Relaxed structures: I4/mmm In(101) on I-4 Ni3P(100)

12 cells of In(101) on 3 of Ni3P(100), with [010] along [01-1]; the film is strained by +4.1% and −3.8% in the plane and +0.3% along its normal. The learned potential PET-MAD placed the film on the substrate, for up to three pairs of terminations. DFT then relaxed up to 6 Å on each side of the interface, with the rest of the substrate held and the rest of the film rigid, and the same atoms of each slab alone.

The interface (In60Ni108P36), relaxed in r2SCAN+rVV10:
204
Lattice="4.317 8.8444 0 -8.6339 8.8444 0 0 0 38.4" pbc="T T F"
Ni -0.916 4.179 6.734
Ni -5.233 13.024 6.734
Ni -0.916 13.024 6.734
P -3.107 4.075 7.039
P 1.21 4.075 7.039
P -3.107 12.92 7.039
Ni -6.389 10.876 7.073
Ni -2.072 10.876 7.073
Ni 2.245 10.876 7.073
Ni -4.411 7.16 7.355
Ni -0.094 7.16 7.355
Ni -4.411 16.005 7.355
P -5.212 9.185 7.631
P -0.895 9.185 7.631
P 3.422 9.185 7.631
Ni -2.149 5.882 7.836
Ni 2.168 5.882 7.836
Ni -2.149 14.726 7.836
Ni 0.069 2.45 8.145
Ni -4.248 11.294 8.145
Ni 0.069 11.294 8.145
Ni -7.419 9.071 8.421
Ni -3.102 9.071 8.421
Ni 1.215 9.071 8.421
Ni -4.321 5.095 8.757
Ni -0.004 5.095 8.757
Ni -4.321 13.939 8.757
Ni -2.109 3.48 9.028
Ni -6.426 12.324 9.028
Ni -2.109 12.324 9.028
P -3.321 6.961 9.258
P 0.996 6.961 9.258
P -3.321 15.806 9.258
Ni -5.527 7.666 9.428
Ni -1.21 7.666 9.428
Ni 3.107 7.666 9.428
Ni -1.154 1.199 9.899
Ni -5.471 10.043 9.899
Ni -1.154 10.043 9.899
P -7.605 10.729 10.043
P -3.288 10.729 10.043
P 1.029 10.729 10.043
Ni -2.103 5.412 10.382
Ni 2.214 5.412 10.382
Ni -2.103 14.257 10.382
Ni -0.027 3.704 10.672
Ni -4.344 12.548 10.672
Ni -0.027 12.548 10.672
Ni -7.46 8.581 10.848
Ni -3.143 8.581 10.848
Ni 1.174 8.581 10.848
Ni -4.322 6.385 11.159
Ni -0.005 6.385 11.159
Ni -4.322 15.229 11.159
Ni -2.138 2.91 11.61
P -5.315 8.438 11.555
P -0.998 8.438 11.555
P 3.319 8.438 11.555
Ni -6.455 11.755 11.61
Ni -2.138 11.755 11.61
Ni 0.021 1.487 12.122
Ni -4.296 10.331 12.122
Ni 0.021 10.331 12.122
P -3.155 4.849 12.17
P 1.162 4.849 12.17
P -3.155 13.693 12.17
Ni -6.497 6.896 12.583
Ni -2.18 6.896 12.583
Ni 2.137 6.896 12.583
Ni -0.979 4.709 12.879
Ni -5.295 13.553 12.879
Ni -0.978 13.553 12.879
Ni -6.515 9.523 13.083
Ni -2.198 9.523 13.083
Ni 2.119 9.523 13.083
Ni -4.277 7.857 13.391
Ni 0.04 7.857 13.391
Ni -4.277 16.702 13.391
P -1.162 2.522 13.643
P -5.479 11.366 13.643
P -1.162 11.366 13.643
Ni 0.979 3.231 13.783
Ni -3.338 12.076 13.783
Ni 0.979 12.076 13.783
Ni -3.342 5.619 14.342
Ni 0.974 5.62 14.344
Ni -3.35 14.465 14.337
P -5.478 6.335 14.49
P -1.161 6.337 14.493
P -5.48 15.184 14.493
Ni -4.298 9.829 14.75
Ni 0.017 0.985 14.753
Ni 0.018 9.829 14.756
Ni -6.499 8.192 15.081
Ni -2.18 8.195 15.084
Ni 2.134 8.196 15.089
Ni -0.974 4.13 15.248
Ni -5.296 12.98 15.246
Ni -0.977 12.973 15.246
Ni -6.506 10.779 15.569
Ni -2.191 10.777 15.572
Ni 2.13 10.779 15.575
P -3.156 4.019 15.939
P 1.16 4.021 15.941
P -3.163 12.866 15.937
Ni -4.263 7.403 15.969
Ni 0.05 7.4 15.978
Ni -4.267 16.253 15.974
Ni -2.104 5.915 16.51
Ni 2.211 5.917 16.51
Ni -2.117 14.758 16.497
P -5.324 9.281 16.637
P -1.011 9.279 16.648
P 3.313 9.284 16.65
Ni -4.319 11.317 16.944
Ni 0.011 11.308 16.948
Ni 0.015 2.471 16.956
Ni -4.328 5.103 17.526
Ni -7.495 9.102 17.487
Ni -3.189 9.1 17.493
Ni 1.137 9.095 17.483
Ni -0.001 5.095 17.551
Ni -4.321 13.927 17.568
Ni -2.074 3.569 17.771
Ni -6.398 12.417 17.773
Ni -2.08 12.407 17.758
P -3.303 6.964 17.991
P 1.018 6.961 17.999
P -3.306 15.809 17.983
Ni -5.418 7.655 18.163
Ni -1.096 7.658 18.186
Ni 3.216 7.655 18.183
Ni -1.116 1.289 18.808
Ni -5.443 10.113 18.797
Ni -1.159 10.136 18.8
P -7.5 10.874 18.803
P -3.227 10.883 18.794
P 1.126 10.859 18.786
Ni -2.112 14.414 19.13
Ni -2.137 5.564 19.155
Ni 2.191 5.562 19.176
Ni -0.12 3.607 19.537
Ni -0.133 12.444 19.48
Ni -4.523 12.419 19.558
In -6.466 8.23 20.544
In -4.356 6.024 20.606
In -0.049 6.093 20.595
In -2.199 8.252 20.557
In 2.16 8.268 20.57
In -4.322 14.886 20.587
In -2.24 3.759 21.018
In -2.26 12.589 20.963
In -6.618 12.714 21.151
In -0.131 10.374 21.298
In -0.094 1.513 21.356
In -4.567 10.419 21.377
In -1.471 6.239 23.511
In 1.667 6.151 23.568
In -3.709 14.991 23.628
In -4.749 6.194 23.651
In -6.537 9.001 23.71
In -3.173 8.99 23.656
In 3.086 8.985 23.836
In -3.03 3.332 23.867
In 0.158 3.252 23.906
In -0.047 9.139 23.949
In -1.998 12.044 23.862
In -5.253 12.102 23.922
In -1.54 2.124 26.456
In -3.339 5.072 26.456
In -0.101 5.072 26.456
In -5.137 8.02 26.456
In -1.9 8.02 26.456
In 1.338 8.02 26.456
In -6.936 10.968 26.456
In -3.698 10.968 26.456
In -0.461 10.968 26.456
In -5.497 13.916 26.456
In -2.259 13.916 26.456
In -4.058 16.864 26.456
In 0.13 1.149 29.088
In -1.669 4.098 29.088
In 1.569 4.098 29.088
In -6.705 7.046 29.088
In -3.468 7.046 29.088
In -0.23 7.046 29.088
In 3.008 7.046 29.088
In -5.266 9.994 29.088
In -2.029 9.994 29.088
In 1.209 9.994 29.088
In -3.828 12.942 29.088
In -0.59 12.942 29.088
In -0.03 3.08 31.787
In -5.067 6.028 31.787
In -1.829 6.028 31.787
In 1.409 6.028 31.787
In -6.866 8.976 31.787
In -3.628 8.976 31.787
In -0.39 8.977 31.787
In 2.848 8.977 31.787
In -5.426 11.925 31.787
In -2.189 11.925 31.787
In 1.049 11.925 31.787
In -3.988 14.873 31.787

The strained slab of I4/mmm In(101) alone (In60), relaxed in r2SCAN+rVV10:
60
Lattice="4.317 8.8444 0 -8.6339 8.8444 0 0 0 24" pbc="T T F"
In 0.275 1.372 6.684
In -1.522 4.308 6.68
In 1.726 4.325 6.684
In -6.563 7.25 6.677
In -3.323 7.251 6.67
In -0.081 7.256 6.674
In 3.156 7.276 6.677
In -5.13 10.198 6.681
In -1.891 10.206 6.684
In 1.346 10.206 6.685
In -3.68 13.148 6.677
In -0.444 13.155 6.678
In -3.145 3.258 9.379
In 0.09 3.252 9.377
In -4.941 6.21 9.375
In -1.706 6.213 9.373
In 1.522 6.209 9.377
In -6.735 9.145 9.378
In 2.978 9.148 9.38
In -3.495 9.158 9.373
In -0.26 9.158 9.379
In -5.309 12.099 9.379
In -2.068 12.107 9.38
In -3.868 15.042 9.377
In -1.43 2.244 11.999
In -3.229 5.192 11.999
In 0.009 5.192 11.999
In -5.028 8.14 11.999
In -1.79 8.14 11.999
In 1.448 8.14 11.999
In -6.827 11.089 11.999
In -3.589 11.089 11.999
In -0.351 11.089 11.999
In -5.388 14.037 11.999
In -2.15 14.037 11.999
In -3.949 16.985 11.999
In 0.239 1.27 14.631
In -1.56 4.218 14.631
In 1.678 4.218 14.631
In -6.596 7.166 14.631
In -3.358 7.166 14.631
In -0.121 7.166 14.631
In 3.117 7.166 14.631
In -5.157 10.114 14.631
In -1.919 10.114 14.631
In 1.318 10.114 14.631
In -3.718 13.062 14.631
In -0.48 13.062 14.631
In 0.079 3.201 17.33
In -4.957 6.149 17.33
In -1.72 6.149 17.33
In 1.518 6.149 17.33
In -6.756 9.097 17.33
In -3.518 9.097 17.33
In -0.281 9.097 17.33
In 2.957 9.097 17.33
In -5.317 12.045 17.33
In -2.079 12.045 17.33
In 1.158 12.045 17.33
In -3.878 14.993 17.33

The interface (In60Ni108P36), relaxed in r2SCAN+rVV10:
204
Lattice="4.317 8.8444 0 -8.6339 8.8444 0 0 0 38.4" pbc="T T F"
Ni -3.287 5.646 6.724
Ni 1.03 5.646 6.724
P -5.439 6.288 6.678
P -1.122 6.288 6.678
Ni -3.287 14.491 6.724
P -5.439 15.133 6.678
Ni 0.146 0.736 7.142
Ni -4.171 9.581 7.142
Ni 0.146 9.581 7.142
Ni -6.462 8.129 7.325
Ni -2.145 8.129 7.325
Ni 2.172 8.129 7.325
Ni -0.994 4.198 7.404
Ni -5.311 13.042 7.404
Ni -0.994 13.042 7.404
Ni -6.482 10.759 7.753
Ni -2.165 10.759 7.753
Ni 2.152 10.759 7.753
P -3.15 3.877 7.954
P 1.167 3.877 7.954
P -3.15 12.721 7.954
Ni -4.29 7.311 8.261
Ni 0.027 7.311 8.261
Ni -4.29 16.155 8.261
Ni -2.085 5.891 8.818
Ni 2.232 5.891 8.818
P -5.351 9.269 8.81
P -1.034 9.269 8.81
P 3.283 9.269 8.81
Ni -2.085 14.736 8.818
Ni -0.031 2.471 9.104
Ni -4.348 11.316 9.104
Ni -0.031 11.316 9.104
Ni -7.485 9.119 9.512
Ni -3.168 9.119 9.512
Ni 1.149 9.119 9.512
Ni -4.286 5.042 9.644
Ni 0.031 5.042 9.644
Ni -4.286 13.886 9.644
Ni -2.145 3.462 9.919
Ni -6.462 12.306 9.919
Ni -2.145 12.306 9.919
P -3.32 6.918 10.259
P 0.997 6.918 10.259
P -3.32 15.763 10.259
Ni -5.499 7.668 10.413
Ni -1.182 7.668 10.413
Ni 3.135 7.668 10.413
Ni -1.177 1.222 10.937
Ni -5.494 10.066 10.937
Ni -1.177 10.066 10.937
P -7.639 10.77 11.062
P -3.322 10.77 11.062
P 0.995 10.77 11.062
Ni -2.105 5.383 11.354
Ni 2.211 5.383 11.354
Ni -2.106 14.227 11.354
Ni -0.04 3.747 11.637
Ni -4.356 12.592 11.637
Ni -0.04 12.592 11.637
Ni -7.454 8.558 11.85
Ni -3.137 8.558 11.85
Ni 1.18 8.558 11.85
Ni -4.338 6.371 12.146
Ni -0.021 6.371 12.146
Ni -4.338 15.215 12.146
Ni -2.137 2.935 12.608
P -5.313 8.418 12.559
P -0.996 8.418 12.559
P 3.321 8.418 12.559
Ni -6.454 11.78 12.608
Ni -2.137 11.78 12.608
Ni 0.021 1.487 13.133
Ni -4.296 10.331 13.133
Ni 0.021 10.331 13.133
P -3.155 4.849 13.181
P 1.162 4.849 13.181
P -3.155 13.693 13.181
Ni -6.497 6.896 13.595
Ni -2.18 6.896 13.595
Ni 2.137 6.896 13.595
Ni -0.979 4.703 13.884
Ni -5.296 13.546 13.898
Ni -0.977 13.543 13.89
Ni -6.513 9.531 14.093
Ni -2.192 9.533 14.086
Ni 2.117 9.524 14.091
Ni -4.263 7.875 14.391
Ni 0.049 7.868 14.395
Ni -4.271 16.706 14.399
P -1.169 2.51 14.666
P -5.468 11.367 14.654
P -1.156 11.359 14.673
Ni 0.976 3.217 14.786
Ni -3.313 12.07 14.809
Ni 0.987 12.066 14.795
Ni -3.328 5.598 15.367
Ni 0.983 5.604 15.35
Ni -3.345 14.458 15.354
P -5.466 6.338 15.471
P -1.156 6.334 15.479
P -5.466 15.174 15.502
Ni 0.018 0.978 15.759
Ni 0.032 9.826 15.77
Ni -4.242 9.852 15.753
Ni -6.496 8.2 16.072
Ni -2.145 8.216 16.073
Ni 2.156 8.185 16.064
Ni -0.985 4.14 16.265
Ni -5.264 12.968 16.297
Ni -0.96 12.987 16.278
Ni -6.495 10.781 16.571
Ni -2.146 10.829 16.645
Ni 2.114 10.783 16.613
P 1.161 3.981 16.926
Ni -4.269 7.403 16.942
P -3.141 3.952 16.966
Ni 0.037 7.379 16.963
P -3.149 12.846 16.978
Ni -4.272 16.269 17.007
Ni 2.216 5.911 17.522
Ni -2.066 5.962 17.506
Ni -2.114 14.82 17.476
P -5.265 9.33 17.607
P 3.351 9.294 17.679
P -0.937 9.351 17.686
Ni -0.07 2.457 17.926
Ni -4.236 11.311 18.099
Ni 0.04 11.337 18.196
Ni -3.114 9.102 18.305
Ni 1.194 9.054 18.312
Ni -4.253 5.201 18.384
Ni -7.417 9.201 18.456
Ni 0.086 5.042 18.579
Ni -4.264 13.975 18.589
Ni -6.375 12.297 18.689
Ni -2.037 3.747 18.821
Ni -1.968 12.67 18.77
P -3.296 7.047 18.982
P 0.99 6.982 18.972
P -3.248 15.898 18.966
Ni -5.415 7.733 19.152
Ni -1.131 7.683 19.162
Ni 3.208 7.658 19.244
In -2.358 10.672 20.229
In -5.462 10.33 20.304
In 1.817 10.524 20.278
In 0.286 3.013 20.417
In 0.014 12.832 20.636
In -6.046 13.949 20.563
In -1.533 5.472 20.724
In -2.965 13.778 20.902
In -8.16 8.863 21.152
In -5.042 7.258 21.633
In 1.753 7.848 21.577
In -1.407 8.345 21.651
In -4.912 11.276 23.161
In 1.596 11.312 23.28
In 0.444 2.658 23.48
In -4.222 5.124 23.618
In 2.272 5.298 23.619
In -1.806 11.386 23.557
In -0.991 5.49 23.768
In -3.222 14.435 23.819
In -3.336 8.419 23.943
In -6.542 8.695 23.922
In 3.362 8.503 24.02
In 0.103 8.725 24.125
In -1.139 3.935 26.508
In -6.175 6.883 26.508
In -2.938 6.883 26.508
In 0.3 6.883 26.508
In -7.974 9.831 26.508
In -4.736 9.831 26.508
In -1.499 9.831 26.508
In 1.739 9.831 26.508
In -6.535 12.779 26.508
In -3.297 12.779 26.508
In -0.06 12.779 26.508
In -5.096 15.727 26.508
In -1.01 1.961 29.14
In -2.809 4.909 29.14
In 0.429 4.909 29.14
In -4.607 7.857 29.14
In -1.369 7.857 29.14
In 1.868 7.857 29.14
In -6.406 10.805 29.14
In -3.168 10.805 29.14
In 0.069 10.805 29.14
In -4.967 13.754 29.14
In -1.729 13.754 29.14
In -3.528 16.702 29.14
In -2.648 2.978 31.839
In 0.589 2.978 31.839
In -4.447 5.927 31.839
In -1.209 5.927 31.839
In 2.028 5.927 31.839
In -6.246 8.875 31.839
In -3.008 8.875 31.839
In 0.23 8.875 31.839
In 3.467 8.875 31.839
In -4.807 11.823 31.839
In -1.569 11.823 31.839
In -3.368 14.771 31.839

The interface (In60Ni108P36), relaxed in r2SCAN+rVV10:
204
Lattice="4.317 8.8444 0 -8.6339 8.8444 0 0 0 38.4" pbc="T T F"
Ni -6.546 9.629 6.759
Ni -2.229 9.629 6.759
Ni 2.088 9.629 6.759
P -1.021 2.484 6.885
P -5.338 11.328 6.885
P -1.021 11.328 6.885
Ni -4.303 7.9 6.976
Ni 0.014 7.9 6.976
Ni -4.303 16.744 6.976
Ni 1.065 3.146 7.168
Ni -3.252 11.991 7.168
Ni 1.065 11.991 7.168
Ni -3.287 5.646 7.704
Ni 1.03 5.646 7.704
P -5.477 6.294 7.657
P -1.16 6.294 7.657
Ni -3.287 14.49 7.704
P -5.477 15.139 7.657
Ni 0.072 1.024 8.14
Ni -4.245 9.868 8.14
Ni 0.072 9.868 8.14
Ni -1.017 4.184 8.326
Ni -5.334 13.028 8.326
Ni -1.017 13.028 8.326
Ni -6.534 8.048 8.421
Ni -2.218 8.048 8.421
Ni 2.1 8.048 8.421
Ni -6.424 10.83 8.965
Ni -2.107 10.83 8.965
Ni 2.21 10.83 8.965
P -3.159 4.016 9.21
P 1.157 4.016 9.21
P -3.16 12.86 9.21
Ni -4.335 7.286 9.381
Ni -0.018 7.286 9.381
Ni -4.335 16.13 9.381
Ni -2.112 5.877 9.87
Ni 2.205 5.877 9.87
P -5.327 9.234 9.917
P -1.01 9.234 9.917
P 3.307 9.234 9.917
Ni -2.112 14.721 9.87
Ni -0.003 2.51 10.29
Ni -4.32 11.354 10.29
Ni -0.003 11.354 10.29
Ni -7.483 9.126 10.602
Ni -3.166 9.126 10.602
Ni 1.15 9.126 10.602
Ni -4.345 5.062 10.771
Ni -0.028 5.062 10.771
Ni -4.345 13.907 10.771
Ni -2.13 3.45 11.097
Ni -6.447 12.294 11.097
Ni -2.13 12.294 11.097
P -3.334 6.924 11.354
P 0.983 6.924 11.354
P -3.334 15.768 11.354
Ni -5.526 7.645 11.522
Ni -1.209 7.645 11.522
Ni 3.108 7.645 11.522
Ni -5.497 10.035 12.061
Ni -1.18 10.035 12.061
Ni 3.137 10.035 12.061
P -7.638 10.745 12.201
P -3.321 10.745 12.201
P 0.996 10.745 12.201
Ni -2.119 5.409 12.453
Ni 2.198 5.409 12.453
Ni -2.119 14.254 12.453
Ni -0.04 3.743 12.761
Ni -4.357 12.588 12.761
Ni -0.04 12.588 12.761
Ni -7.454 8.558 12.965
Ni -3.137 8.558 12.965
Ni 1.18 8.558 12.965
Ni -4.338 6.371 13.261
Ni -0.021 6.371 13.261
Ni -4.338 15.215 13.261
Ni -2.137 2.935 13.723
P -5.313 8.418 13.675
P -0.996 8.418 13.675
P 3.321 8.418 13.675
Ni -6.454 11.78 13.723
Ni -2.137 11.78 13.723
Ni 0.024 1.485 14.236
Ni -4.291 10.326 14.247
Ni 0.025 10.326 14.241
P 1.158 4.849 14.297
P -3.155 4.856 14.289
P -3.152 13.703 14.302
Ni -6.493 6.895 14.735
Ni -2.181 6.893 14.722
Ni 2.121 6.887 14.719
Ni -0.98 4.704 15.011
Ni -5.295 13.55 14.996
Ni -0.987 13.561 14.997
Ni -6.512 9.521 15.21
Ni -2.191 9.513 15.229
Ni 2.129 9.507 15.226
Ni -4.29 7.869 15.531
Ni 0.02 7.852 15.534
Ni -4.281 16.687 15.493
P -1.164 11.384 15.748
P -1.145 2.524 15.753
P -5.471 11.364 15.766
Ni 0.989 3.228 15.889
Ni -3.346 12.082 15.886
Ni 0.97 12.09 15.856
Ni -3.399 5.634 16.466
Ni 0.968 5.601 16.521
Ni -3.326 14.448 16.53
P -1.16 6.318 16.641
P -5.495 15.142 16.622
P -5.484 6.353 16.686
Ni 0.053 9.857 16.829
Ni 0.04 0.966 16.856
Ni -4.271 9.841 16.881
Ni -2.244 8.123 17.213
Ni 2.045 8.105 17.193
Ni -6.495 8.18 17.192
Ni -0.94 4.152 17.417
Ni -5.29 12.993 17.392
Ni -1.012 13.039 17.391
Ni -2.153 10.828 17.649
Ni 2.166 10.811 17.629
Ni -6.486 10.787 17.671
P -3.107 3.957 17.998
Ni -4.332 16.239 18.018
P 1.214 3.942 18.088
P -3.124 12.844 18.099
Ni -0.055 7.258 18.274
Ni -4.356 7.354 18.284
Ni -2.276 5.926 18.61
Ni 2.124 5.894 18.717
P -0.976 9.222 18.656
P 3.318 9.205 18.74
P -5.288 9.302 18.764
Ni -2.245 14.804 18.795
Ni -0.036 2.406 19.043
Ni -0.019 11.359 19.029
Ni -4.331 11.355 19.079
Ni 1.163 9.193 19.237
Ni -7.428 9.002 19.349
Ni -3.069 9.244 19.373
In -4.342 5.019 20.143
In -0.529 4.8 20.199
In -4.367 15.607 20.481
In -5.909 12.952 20.578
In 1.185 7.232 20.805
In -2.371 7.274 20.825
In 2.033 11.066 20.779
In -5.809 7.551 20.896
In -2.771 12.961 20.851
In -1.194 10.308 21.168
In -7.722 10.591 21.347
In -4.408 10.268 21.45
In -3.285 4.343 23.037
In -0.01 4.4 23.343
In -3.922 16.107 23.515
In -1.19 1.392 23.664
In -4.891 7.061 23.727
In -1.678 7.095 23.737
In 1.515 7.262 23.719
In -5.453 13.17 23.732
In 0.045 10.218 23.826
In -2.177 13.064 23.799
In -6.448 10.008 23.947
In -3.13 9.972 24.019
In -1.426 2.897 26.441
In -3.224 5.845 26.441
In 0.013 5.845 26.441
In -8.261 8.793 26.441
In -5.023 8.793 26.441
In -1.786 8.793 26.441
In 1.452 8.793 26.441
In -6.822 11.741 26.441
In -3.584 11.741 26.441
In -0.347 11.741 26.441
In -5.383 14.689 26.441
In -2.145 14.689 26.441
In 0.244 1.922 29.073
In -1.555 4.87 29.073
In 1.683 4.87 29.073
In -6.591 7.819 29.073
In -3.354 7.819 29.073
In -0.116 7.819 29.073
In 3.122 7.819 29.073
In -5.152 10.767 29.073
In -1.915 10.767 29.073
In 1.323 10.767 29.073
In -3.713 13.715 29.073
In -0.476 13.715 29.073
In -3.154 3.853 31.772
In 0.084 3.853 31.772
In -4.953 6.801 31.772
In -1.715 6.801 31.772
In 1.523 6.801 31.772
In -6.752 9.749 31.772
In -3.514 9.749 31.772
In -0.276 9.749 31.772
In 2.962 9.749 31.772
In -5.312 12.697 31.772
In -2.075 12.697 31.772
In -3.873 15.646 31.772
